Relaxed structures from a DFT study of interstitial H in amorphous InGaZnO4 of low density (4.75 g/cm³)

They can include metastable forms and reference structures, such as a clean host or a free molecule. Learned potentials proposed many of the starting structures, and made any amorphous part.

A periodic cell (24 Ga, 1 H, 24 In, 96 O and 24 Zn atoms, charge +1), relaxed in r2SCAN:
169
Lattice="13.7357 0 0 0 13.7357 0 0 0 13.7357" pbc="T T T"
O 13.136 3.253 0.035
O 12.233 10.105 0.033
Ga 9.739 1.913 0.067
O 7.932 1.271 0.231
Ga 9.297 5.079 0.169
O 9.191 9.629 0.164
Ga 13.133 11.696 0.234
O 6.595 7.466 0.291
O 9.184 12.508 0.329
Ga 6.263 5.683 0.472
Zn 2.657 9.384 0.456
In 1.469 3.772 0.682
O 10.216 3.57 0.808
Zn 5.144 8.486 0.761
O 6.435 11.906 0.786
In 4.162 1.845 1.046
Zn 8.287 8.111 1.002
O 12.063 13.002 0.957
O 1.013 11.476 1.061
O 2.019 5.737 1.2
O 9.11 6.405 1.416
O 0.951 8.781 1.355
Ga 12.053 3.924 1.452
In 8.356 11.011 1.542
O 3.998 13.482 1.453
Zn 2.138 12.97 1.643
O 0.716 0.807 1.701
O 11.755 5.73 1.738
In 0.139 6.51 1.715
H 1.335 1.55 1.939
O 4.07 9.491 1.902
O 9.907 1.099 2.001
Zn 7.88 0.879 2.191
O 2.577 2.744 2.212
O 0.138 4.265 2.31
O 6.25 5.349 2.301
Ga 10.765 13.26 2.295
O 7.72 9.309 2.512
Zn 5.513 12.3 2.557
O 5.186 2.631 2.836
O 8.092 2.736 2.832
Ga 10.292 6.112 2.807
In 0.868 10.325 2.909
O 9.791 11.816 2.897
O 11.717 2.881 2.976
Ga 6.648 3.744 3.092
O 6.64 13.692 3.22
Zn 3.577 3.925 3.259
Ga 9.878 2.768 3.354
O 12.651 10.156 3.541
O 1.51 12.441 3.515
O 13.667 7.145 3.599
Zn 0.105 13.732 3.569
Ga 4.036 9.563 3.724
O 11.974 13.184 3.748
O 10.423 7.612 3.833
O 9.718 4.694 3.897
Zn 12.218 8.355 3.933
In 5.817 6.505 4.015
Zn 8.62 8.643 4.032
O 4.615 11.333 3.959
In 13.422 3.338 4.087
Zn 5.483 1.062 4.202
O 4.056 5.325 4.303
O 2.27 9.86 4.388
In 11.063 11.159 4.401
O 7.746 6.956 4.568
O 4.582 8.054 4.606
O 3.724 0.515 4.924
O 10.01 1.71 4.883
O 6.747 4.488 4.856
O 13.626 1.433 4.956
In 3.037 12.27 4.974
Zn 11.633 0.706 5.159
Ga 8.511 5.323 5.192
Ga 0 6.577 5.355
O 9.702 9.707 5.365
O 13.57 4.728 5.548
Zn 3.337 6.646 5.48
O 1.589 7.312 5.889
O 12.433 7.761 5.909
O 5.639 1.912 6.008
In 10.435 7.872 6.219
Zn 1.85 9.574 6.315
O 11.2 11.842 6.294
Ga 6.573 3.418 6.416
Ga 3.792 1.496 6.483
O 8.42 3.695 6.627
O 9.414 6.152 6.59
O 2.503 11.411 6.744
Zn 0.369 0.926 6.823
In 9.734 2.119 6.871
O 11.44 0.803 7.123
Zn 10.014 10.627 7.236
O 2.358 0.569 7.383
Zn 13.154 4.091 7.354
O 3.603 6.242 7.417
O 3.368 2.949 7.493
O 11.2 3.594 7.593
O 13.602 12.94 7.629
Ga 11.78 12.802 7.786
O 6.08 4.156 7.994
In 1.752 6.958 7.998
O 10.025 8.898 8.037
O 1.418 9.005 8.053
O 0.036 2.379 8.177
In 9.718 4.959 8.219
O 0.011 5.737 8.157
In 1.746 12.436 8.396
In 4.093 4.64 8.553
O 10.411 11.865 8.73
O 9.538 1.668 8.933
In 11.747 1.991 9.043
In 2.057 2.162 8.986
O 10.922 6.217 9.418
Ga 12.765 6.185 9.622
Ga 6.759 3.852 9.707
O 2.313 4.202 9.696
O 8.475 4.486 9.797
In 10.837 8.327 9.766
O 12.891 8.038 9.913
O 11.839 13.721 9.891
O 1.563 0.289 10.023
O 1.531 11.16 10.019
O 1.913 7.14 10.119
In 0.984 9.093 10.091
O 6.827 2.063 10.321
O 5.199 4.522 10.44
Ga 10.332 12.636 10.359
Ga 8.618 1.543 10.498
O 11.547 3.276 10.598
O 3.581 1.928 10.735
Zn 13.523 0.014 10.758
Ga 1.555 5.488 10.789
Zn 9.923 4.158 11.135
O 13.477 5.269 11.081
O 8.875 13.529 11.12
Zn 5.316 1.142 11.221
Ga 2.215 1.159 11.813
Zn 12.996 3.473 11.774
O 10.749 8.438 11.791
O 10.768 11.515 11.784
O 0.353 1.694 11.851
O 8.986 2.602 12.02
In 4.036 3.72 11.987
In 1.789 11.595 12.024
O 5.826 13.196 11.966
O 0.869 9.63 12.163
O 2.352 5.032 12.373
O 10.253 5.522 12.433
O 13.655 12.751 12.521
Zn 11.564 6.805 12.614
O 2.763 13.364 12.641
Ga 10.578 9.95 12.799
O 11.172 1.095 12.983
O 5.333 2.272 13.022
Zn 7.175 2.811 12.958
O 3.408 10.746 13.037
In 7.608 13.155 12.953
Zn 10.734 12.975 13.06
O 2.643 2.421 13.279
O 3.622 7.9 13.383
In 4.573 12.352 13.404
O 7.562 4.606 13.502
O 13.153 7.153 13.52
Ga 13.655 8.886 13.517
O 4.639 5.053 13.639
Ga 3.174 6.214 13.591
In 13.155 1.026 13.659

A periodic cell (24 Ga, 1 H, 24 In, 96 O and 24 Zn atoms, charge +1), relaxed in HSE06:
169
Lattice="13.7357 0 0 0 13.7357 0 0 0 13.7357" pbc="T T T"
Ga 9.74 1.904 0.077
O 13.138 3.239 0.057
O 9.201 9.629 0.146
O 7.941 1.251 0.231
Ga 9.285 5.066 0.179
Ga 13.151 11.699 0.228
O 6.592 7.452 0.294
O 9.17 12.491 0.302
Ga 6.255 5.677 0.495
Zn 2.651 9.381 0.46
In 1.459 3.737 0.728
Zn 5.127 8.482 0.708
O 10.218 3.563 0.799
O 6.434 11.898 0.772
O 12.069 12.999 0.944
In 4.158 1.842 1.05
Zn 8.286 8.112 0.987
O 1.934 5.727 1.099
O 0.998 11.478 1.103
O 0.932 8.794 1.344
O 9.124 6.407 1.411
O 3.993 13.486 1.427
Ga 12.046 3.907 1.464
In 8.375 11.003 1.523
O 0.713 0.802 1.703
In 0.099 6.509 1.694
Zn 2.14 12.961 1.677
O 11.752 5.706 1.76
H 1.333 1.534 1.945
O 4.066 9.457 1.899
O 9.915 1.083 2.004
Zn 7.896 0.87 2.2
O 2.596 2.733 2.226
O 0.135 4.237 2.335
O 6.253 5.345 2.323
Ga 10.785 13.256 2.293
O 7.748 9.319 2.5
Zn 5.531 12.287 2.55
O 5.206 2.614 2.841
O 8.099 2.731 2.833
Ga 10.284 6.108 2.812
In 0.856 10.317 2.92
O 9.815 11.803 2.872
O 11.694 2.892 2.996
Ga 6.658 3.739 3.104
O 6.656 13.671 3.226
Zn 3.617 3.885 3.295
Ga 9.867 2.776 3.385
O 1.522 12.443 3.544
O 13.654 7.129 3.58
O 12.653 10.151 3.577
Zn 0.112 13.731 3.591
Ga 4.027 9.546 3.713
O 11.978 13.18 3.746
O 10.41 7.607 3.832
O 9.698 4.702 3.908
Zn 12.211 8.341 3.934
O 4.608 11.315 3.946
In 5.813 6.49 4.035
Zn 8.605 8.636 4.037
In 13.393 3.335 4.104
Zn 5.522 1.042 4.232
O 4.068 5.312 4.318
O 2.263 9.85 4.382
In 11.056 11.156 4.396
O 7.725 6.953 4.598
O 4.585 8.044 4.597
O 9.997 1.721 4.91
O 6.758 4.471 4.866
O 3.763 0.489 4.956
O 13.611 1.439 4.96
In 3.06 12.261 4.975
Zn 11.609 0.693 5.16
Ga 8.508 5.33 5.215
Ga 13.728 6.565 5.338
O 9.707 9.706 5.363
Zn 3.345 6.639 5.491
O 13.543 4.722 5.55
O 1.581 7.272 5.881
O 12.418 7.738 5.894
O 5.67 1.893 6.035
In 10.434 7.881 6.219
Zn 1.857 9.607 6.322
O 11.152 11.884 6.269
Ga 6.588 3.41 6.429
Ga 3.819 1.474 6.505
O 8.429 3.703 6.638
O 9.421 6.166 6.603
O 2.518 11.436 6.747
Zn 0.35 0.936 6.837
In 9.746 2.141 6.891
O 11.45 0.821 7.132
Zn 9.984 10.652 7.226
O 2.356 0.577 7.386
Zn 13.154 4.108 7.372
O 3.606 6.246 7.432
O 3.406 2.927 7.505
O 11.192 3.608 7.624
O 13.595 12.928 7.617
Ga 11.774 12.811 7.766
O 6.085 4.162 7.993
In 1.751 6.962 7.981
O 10.043 8.917 8.025
O 1.411 9 8.04
O 0.031 2.387 8.187
In 9.729 4.986 8.232
O 0.008 5.76 8.162
In 1.742 12.456 8.39
In 4.101 4.638 8.543
O 10.422 11.882 8.721
O 9.54 1.665 8.935
In 2.06 2.169 8.974
In 11.743 1.999 9.057
O 10.94 6.238 9.418
O 2.3 4.211 9.618
Ga 12.784 6.21 9.635
Ga 6.764 3.861 9.702
In 10.848 8.338 9.742
O 8.484 4.487 9.789
O 11.843 0.005 9.899
O 12.891 8.063 9.919
O 1.558 0.313 10.007
O 1.558 11.162 10
O 1.9 7.151 10.092
In 0.992 9.1 10.075
O 6.826 2.07 10.31
Ga 10.335 12.655 10.345
O 5.202 4.516 10.435
Ga 8.609 1.541 10.493
O 11.552 3.268 10.617
O 3.573 1.953 10.748
Ga 1.579 5.484 10.74
Zn 13.53 0.02 10.769
Zn 9.921 4.147 11.149
O 13.51 5.263 11.062
O 8.868 13.528 11.104
Zn 5.311 1.144 11.206
Ga 2.218 1.173 11.819
Zn 13.008 3.485 11.783
O 10.71 8.473 11.753
O 10.768 11.536 11.768
O 0.36 1.69 11.874
O 8.976 2.588 12.02
In 4.068 3.721 12.001
In 1.812 11.594 11.997
O 5.832 13.2 11.965
O 0.872 9.637 12.148
O 2.423 5.04 12.288
O 10.224 5.525 12.442
O 13.69 12.745 12.524
Zn 11.483 6.861 12.623
O 2.791 13.36 12.583
Ga 10.573 9.975 12.774
In 7.606 13.15 12.942
O 11.175 1.094 13
O 5.33 2.27 13.036
Zn 7.179 2.797 12.979
O 3.401 10.764 13.051
Zn 10.731 12.976 13.065
O 2.641 2.433 13.298
O 3.598 7.892 13.368
In 4.575 12.36 13.391
O 7.55 4.591 13.537
O 13.076 7.191 13.539
Ga 13.649 8.898 13.501
Ga 3.157 6.203 13.551
In 13.153 1.023 13.66
O 4.628 5.057 13.668
O 12.235 10.126 13.734

A periodic cell (24 Ga, 1 H, 24 In, 96 O and 24 Zn atoms, charge -1), relaxed in r2SCAN:
169
Lattice="13.7357 0 0 0 13.7357 0 0 0 13.7357" pbc="T T T"
Ga 9.758 1.896 0.101
O 13.103 3.234 0.079
Ga 9.359 5.098 0.218
O 9.215 9.65 0.193
Ga 13.154 11.705 0.171
O 7.934 1.297 0.27
O 9.149 12.52 0.315
O 6.607 7.497 0.371
Zn 2.676 9.435 0.413
Ga 6.332 5.698 0.512
Zn 5.109 8.47 0.77
O 6.427 11.934 0.785
O 10.204 3.55 0.854
O 12.011 12.929 0.901
Zn 8.303 8.15 1.044
O 1.06 11.552 0.958
In 4.358 1.937 1.093
In 1.496 3.408 1.188
O 2.015 5.547 1.163
O 0.982 8.852 1.326
Zn 2.071 13.254 1.429
Ga 12.052 3.926 1.5
O 9.066 6.422 1.456
O 4.063 13.596 1.457
O 0.668 0.927 1.565
H 3.719 3.605 1.593
O 11.667 5.763 1.596
In 0.182 6.454 1.621
In 8.368 11.051 1.567
O 4.094 9.597 1.859
O 9.965 1.088 1.993
Zn 7.959 0.879 2.247
O 0.008 4.411 2.293
O 6.309 5.29 2.326
Ga 10.825 13.254 2.306
O 7.75 9.357 2.551
Zn 5.523 12.342 2.562
Ga 10.323 6.15 2.794
In 0.918 10.468 2.827
O 8.168 2.732 2.885
O 9.834 11.82 2.916
O 5.282 2.521 3.07
O 11.814 2.882 3.051
Ga 6.698 3.707 3.175
O 1.984 2.875 3.256
O 6.772 13.612 3.271
Zn 0.177 0.181 3.378
Ga 9.974 2.795 3.382
Zn 3.607 3.818 3.447
O 1.556 12.536 3.407
O 13.67 7.121 3.503
O 12.714 10.192 3.504
Ga 4.053 9.604 3.684
O 12.046 13.201 3.725
O 10.475 7.654 3.816
O 9.774 4.733 3.904
Zn 12.296 8.388 3.872
In 0.062 3.274 4.047
In 5.871 6.516 3.999
Zn 8.679 8.686 4.049
O 4.65 11.356 3.964
Zn 5.658 0.971 4.333
O 2.28 9.918 4.338
O 4.193 5.312 4.377
In 11.156 11.204 4.407
O 4.606 8.077 4.529
O 7.79 6.994 4.57
O 10.031 1.687 4.885
O 6.85 4.495 4.907
In 3.014 12.285 4.909
O 3.895 0.434 5.033
O 13.653 1.373 5.002
Zn 11.734 0.801 5.107
Ga 8.57 5.367 5.189
Ga 0.039 6.536 5.249
O 9.77 9.729 5.378
O 13.628 4.708 5.513
Zn 3.384 6.647 5.452
O 1.62 7.298 5.804
O 12.509 7.756 5.843
O 5.777 1.87 6.123
In 10.525 7.878 6.198
Zn 1.831 9.604 6.256
O 11.38 11.743 6.337
Ga 3.892 1.453 6.546
Ga 6.655 3.425 6.46
O 9.471 6.173 6.595
O 8.499 3.689 6.696
O 2.49 11.431 6.698
Zn 0.416 0.906 6.833
In 9.794 2.095 6.877
O 11.477 0.795 7.115
Zn 10.096 10.612 7.243
Zn 13.198 4.077 7.304
O 2.405 0.568 7.416
O 3.61 6.264 7.402
O 3.494 2.89 7.571
O 11.25 3.586 7.608
O 13.64 12.962 7.721
Ga 11.817 12.817 7.795
In 1.723 6.953 7.917
O 6.139 4.256 7.982
O 10.09 8.879 8.037
O 1.368 9.003 7.975
O 13.729 5.741 8.128
O 0.077 2.374 8.186
In 9.752 4.94 8.215
In 1.801 12.438 8.398
In 4.12 4.662 8.536
O 10.38 11.916 8.697
O 9.586 1.676 8.951
In 2.092 2.144 9.03
In 11.798 2.01 9.068
O 10.944 6.195 9.435
O 2.295 4.223 9.58
Ga 12.793 6.17 9.624
Ga 6.79 3.871 9.693
O 8.51 4.494 9.812
In 10.86 8.298 9.784
O 12.912 8.033 9.91
O 11.845 13.725 9.894
O 1.935 7.156 10.03
In 1.019 9.089 10.042
O 1.673 11.117 9.987
O 1.623 0.26 10.06
O 6.838 2.06 10.259
Ga 10.324 12.655 10.347
O 5.221 4.504 10.418
Ga 8.627 1.547 10.489
O 11.608 3.291 10.634
Zn 13.554 0.046 10.736
Ga 1.611 5.502 10.727
O 3.552 1.964 10.848
O 13.538 5.281 11.071
O 8.847 13.527 11.105
Zn 5.332 1.192 11.22
Zn 9.964 4.147 11.15
O 10.737 8.414 11.807
O 10.721 11.494 11.754
O 0.361 1.705 11.853
Zn 13.043 3.526 11.858
Ga 2.202 1.211 11.96
O 8.996 2.595 12.014
In 4.093 3.758 12.03
In 1.794 11.61 11.996
O 5.79 13.234 11.979
O 0.892 9.635 12.112
O 2.501 5.091 12.233
O 13.628 12.699 12.417
O 10.285 5.514 12.452
Zn 11.594 6.79 12.653
Ga 10.587 9.941 12.797
O 2.681 13.373 12.781
O 3.458 10.752 12.95
O 11.144 1.068 12.954
O 5.411 2.312 12.995
Zn 7.242 2.86 12.966
Zn 10.713 12.945 13.049
In 7.577 13.195 12.966
In 4.554 12.378 13.443
O 2.651 2.4 13.456
O 7.628 4.648 13.499
O 13.213 7.172 13.473
O 3.569 7.851 13.478
Ga 13.698 8.907 13.49
O 4.751 5.142 13.557
Ga 3.168 6.13 13.623
In 13.115 1.053 13.673
O 12.256 10.101 13.724

A periodic cell (24 Ga, 1 H, 24 In, 96 O and 24 Zn atoms, charge -1), relaxed in HSE06:
169
Lattice="13.7357 0 0 0 13.7357 0 0 0 13.7357" pbc="T T T"
Ga 9.762 1.885 0.112
O 13.099 3.226 0.09
Ga 9.349 5.087 0.218
O 9.232 9.647 0.163
Ga 13.181 11.707 0.175
O 7.942 1.28 0.265
O 6.61 7.484 0.344
O 9.142 12.503 0.289
Zn 2.679 9.431 0.435
Ga 6.327 5.694 0.518
Zn 5.101 8.463 0.706
O 10.2 3.545 0.844
O 6.427 11.934 0.776
O 12.017 12.916 0.892
Zn 8.303 8.149 1.012
O 1.056 11.559 1.013
In 4.345 1.942 1.087
O 1.97 5.549 1.115
In 1.497 3.422 1.199
O 0.974 8.874 1.326
O 9.073 6.422 1.443
O 4.048 13.607 1.435
Ga 12.04 3.916 1.504
In 8.39 11.036 1.537
Zn 2.07 13.242 1.513
O 0.651 0.9 1.586
H 3.718 3.605 1.584
O 11.66 5.747 1.618
In 0.149 6.438 1.617
O 4.103 9.541 1.869
O 9.966 1.071 1.992
Zn 7.968 0.882 2.254
O 13.734 4.398 2.292
O 6.309 5.301 2.338
Ga 10.832 13.244 2.295
O 7.775 9.359 2.524
Zn 5.545 12.333 2.559
Ga 10.309 6.15 2.794
O 8.171 2.741 2.882
In 0.908 10.46 2.854
O 9.846 11.803 2.889
O 5.287 2.528 3.065
O 11.792 2.894 3.061
Ga 6.7 3.714 3.179
O 1.972 2.899 3.258
O 6.771 13.617 3.274
Zn 0.164 0.166 3.406
Ga 9.962 2.815 3.41
Zn 3.616 3.806 3.462
O 13.668 7.111 3.493
O 12.717 10.185 3.546
O 1.559 12.529 3.456
Ga 4.051 9.587 3.684
O 12.03 13.195 3.725
O 10.461 7.652 3.81
O 9.755 4.747 3.914
Zn 12.29 8.371 3.876
O 4.641 11.344 3.949
In 0.051 3.273 4.044
In 5.864 6.511 4.012
Zn 8.663 8.682 4.045
Zn 5.669 0.978 4.344
O 2.282 9.91 4.346
O 4.203 5.307 4.388
In 11.142 11.198 4.396
O 4.615 8.073 4.542
O 7.767 6.995 4.589
O 10.017 1.708 4.908
O 6.859 4.484 4.914
In 3.04 12.283 4.921
O 13.63 1.384 4.999
O 3.917 0.422 5.054
Zn 11.709 0.797 5.104
Ga 8.561 5.379 5.204
Ga 0.034 6.521 5.239
O 9.764 9.722 5.373
O 13.604 4.697 5.504
Zn 3.397 6.64 5.474
O 1.615 7.244 5.809
O 12.488 7.723 5.832
O 5.789 1.868 6.139
In 10.517 7.886 6.196
Zn 1.856 9.641 6.279
O 11.302 11.792 6.306
Ga 6.664 3.423 6.469
Ga 3.904 1.44 6.562
O 9.468 6.187 6.604
O 8.502 3.697 6.709
O 2.518 11.457 6.714
Zn 0.397 0.913 6.837
In 9.8 2.116 6.894
O 11.479 0.812 7.122
Zn 10.058 10.632 7.234
Zn 13.191 4.086 7.307
O 2.394 0.579 7.404
O 3.616 6.261 7.427
O 3.52 2.87 7.596
O 11.238 3.598 7.631
O 13.628 12.936 7.682
Ga 11.807 12.824 7.77
In 1.728 6.95 7.912
O 6.139 4.252 7.985
O 10.106 8.894 8.027
O 1.386 8.992 7.973
O 0.006 5.743 8.136
O 0.068 2.38 8.188
In 9.758 4.963 8.22
In 1.786 12.46 8.396
In 4.127 4.655 8.538
O 10.396 11.925 8.695
O 9.584 1.672 8.95
In 2.086 2.148 9.02
In 11.794 2.014 9.074
O 10.964 6.213 9.424
O 2.299 4.219 9.556
Ga 12.812 6.184 9.627
Ga 6.8 3.878 9.688
O 8.519 4.499 9.803
In 10.879 8.306 9.758
O 11.853 0.007 9.9
O 12.922 8.048 9.899
O 1.602 0.283 10.017
O 1.926 7.153 10.02
In 1.034 9.088 10.034
O 1.683 11.118 9.971
O 6.84 2.068 10.257
Ga 10.335 12.67 10.337
O 5.232 4.508 10.414
Ga 8.621 1.542 10.484
O 11.611 3.282 10.641
Ga 1.623 5.493 10.706
Zn 13.56 0.041 10.762
O 3.544 1.983 10.863
O 13.556 5.276 11.059
O 8.85 13.526 11.093
Zn 5.324 1.191 11.211
Zn 9.964 4.139 11.16
O 10.733 11.511 11.74
O 10.731 8.44 11.768
O 0.369 1.688 11.883
Zn 13.044 3.525 11.864
Ga 2.21 1.224 11.976
O 8.994 2.582 12.009
In 4.12 3.767 12.027
In 1.824 11.596 11.974
O 5.806 13.237 11.978
O 0.908 9.627 12.105
O 2.532 5.087 12.199
O 13.676 12.672 12.419
O 10.273 5.516 12.459
Zn 11.549 6.832 12.654
O 2.735 13.362 12.686
Ga 10.601 9.958 12.771
O 11.157 1.067 12.98
O 5.404 2.315 13.002
Zn 7.247 2.845 12.976
O 3.461 10.763 12.979
In 7.581 13.19 12.957
Zn 10.721 12.944 13.053
In 4.556 12.395 13.429
O 2.634 2.391 13.483
O 7.617 4.634 13.519
O 13.167 7.194 13.5
O 3.548 7.846 13.454
Ga 13.706 8.912 13.486
O 4.741 5.144 13.571
Ga 3.155 6.126 13.603
In 13.122 1.06 13.695
O 12.271 10.114 13.697

A periodic cell (24 Ga, 24 In, 96 O and 24 Zn atoms), relaxed in r2SCAN:
168
Lattice="13.7357 0 0 0 13.7357 0 0 0 13.7357" pbc="T T T"
O 12.237 10.076 0.007
Ga 9.741 1.896 0.074
O 13.067 3.215 0.1
O 7.923 1.288 0.222
Ga 9.342 5.092 0.201
O 9.196 9.639 0.166
Ga 13.108 11.69 0.195
O 6.597 7.495 0.29
O 9.135 12.517 0.334
Zn 2.688 9.377 0.449
Ga 6.312 5.707 0.495
Zn 5.14 8.469 0.821
O 6.419 11.902 0.794
O 10.162 3.538 0.868
O 11.972 12.921 0.926
In 4.429 1.787 1.039
Zn 8.293 8.129 1.002
O 1.025 11.54 0.956
In 1.387 3.34 1.161
O 2.022 5.446 1.253
O 0.989 8.836 1.345
O 9.059 6.415 1.438
Zn 2.034 13.228 1.445
Ga 12.001 3.902 1.527
O 4.025 13.496 1.458
O 0.649 0.938 1.58
O 11.66 5.744 1.611
In 0.175 6.41 1.646
In 8.355 11.015 1.553
O 4.12 9.608 1.886
O 9.902 1.092 2.002
Zn 7.907 0.905 2.197
O 13.7 4.371 2.321
O 6.308 5.393 2.326
Ga 10.758 13.25 2.312
O 7.734 9.313 2.531
Zn 5.476 12.318 2.554
O 5.062 2.725 2.835
Ga 10.3 6.141 2.789
In 0.898 10.448 2.835
O 8.063 2.744 2.879
O 9.776 11.816 2.935
O 6.562 0.046 3.143
O 11.767 2.849 3.07
Ga 6.619 3.771 3.11
O 2.049 2.887 3.174
Zn 0.118 0.139 3.372
Ga 9.903 2.784 3.363
O 1.514 12.52 3.406
O 13.702 7.117 3.513
O 12.687 10.177 3.488
Zn 3.457 3.97 3.595
Ga 4.046 9.631 3.714
O 11.993 13.204 3.727
O 10.473 7.641 3.808
O 9.732 4.714 3.878
Zn 12.299 8.365 3.873
In 0.054 3.248 4.047
In 5.885 6.58 4.021
Zn 8.683 8.68 4.037
O 4.631 11.384 3.998
Zn 5.465 1.085 4.236
O 2.268 9.925 4.35
O 4.184 5.405 4.418
In 11.132 11.189 4.401
O 7.803 6.995 4.6
O 4.626 8.132 4.589
O 9.968 1.68 4.874
O 6.795 4.509 4.866
In 2.969 12.297 4.917
O 3.753 0.502 4.987
O 13.646 1.368 4.987
Zn 11.694 0.833 5.082
Ga 8.552 5.338 5.188
Ga 0.062 6.531 5.26
O 9.762 9.715 5.375
O 13.692 4.692 5.511
Zn 3.417 6.751 5.53
O 1.617 7.331 5.843
O 12.505 7.728 5.838
O 5.649 1.959 6.004
In 10.518 7.864 6.187
Zn 1.811 9.601 6.277
O 11.403 11.695 6.336
Ga 6.603 3.452 6.422
Ga 3.806 1.489 6.528
O 9.486 6.148 6.577
O 8.453 3.698 6.651
O 2.451 11.441 6.706
Zn 0.393 0.907 6.833
In 9.758 2.101 6.863
O 11.453 0.789 7.09
Zn 13.181 4.08 7.292
Zn 10.105 10.588 7.254
O 2.381 0.572 7.444
O 3.604 6.288 7.455
O 3.424 2.924 7.566
O 11.229 3.578 7.585
O 13.623 12.983 7.744
Ga 11.804 12.809 7.762
O 6.102 4.208 7.988
In 1.705 6.961 7.957
O 10.091 8.852 8.037
O 1.37 9.015 8.012
O 13.729 5.721 8.146
O 0.055 2.377 8.177
In 9.745 4.939 8.206
In 1.777 12.434 8.417
In 4.102 4.667 8.565
O 10.385 11.922 8.69
O 9.566 1.68 8.934
In 11.777 1.999 9.046
In 2.051 2.168 9.039
O 10.94 6.158 9.459
O 2.3 4.221 9.643
Ga 12.791 6.144 9.643
Ga 6.784 3.855 9.691
O 8.504 4.479 9.797
In 10.852 8.267 9.788
O 11.834 0.009 9.924
O 12.905 8.009 9.911
O 1.612 11.144 10.025
O 1.607 0.296 10.094
O 1.921 7.155 10.071
In 0.992 9.092 10.066
O 6.836 2.047 10.274
Ga 10.33 12.646 10.345
O 5.228 4.499 10.442
Ga 8.63 1.538 10.485
O 11.623 3.274 10.624
Zn 13.537 0.054 10.762
Ga 1.61 5.509 10.784
O 3.554 1.964 10.896
Zn 9.982 4.155 11.122
O 13.533 5.277 11.109
O 8.849 13.52 11.107
Zn 5.339 1.164 11.222
O 10.752 8.384 11.814
O 10.715 11.48 11.755
Ga 2.214 1.152 11.932
O 0.415 1.725 11.933
Zn 13.034 3.514 11.87
O 9.012 2.603 11.996
In 1.751 11.585 12.048
O 5.773 13.2 11.99
In 4.102 3.748 12.051
O 0.858 9.62 12.132
O 2.496 5.065 12.291
O 10.306 5.487 12.457
O 13.596 12.718 12.454
Zn 11.618 6.764 12.66
Ga 10.584 9.918 12.786
O 2.684 13.352 12.798
Zn 7.253 2.867 12.925
O 11.13 1.053 12.958
O 5.435 2.28 12.984
O 3.422 10.695 12.961
Zn 10.691 12.929 13.049
In 7.574 13.168 12.952
In 4.553 12.293 13.436
O 7.605 4.652 13.485
O 13.233 7.141 13.501
Ga 13.689 8.888 13.522
O 2.768 2.417 13.622
O 3.585 7.771 13.583
In 13.088 1.016 13.686
O 4.711 5.002 13.71
Ga 3.162 6.058 13.717
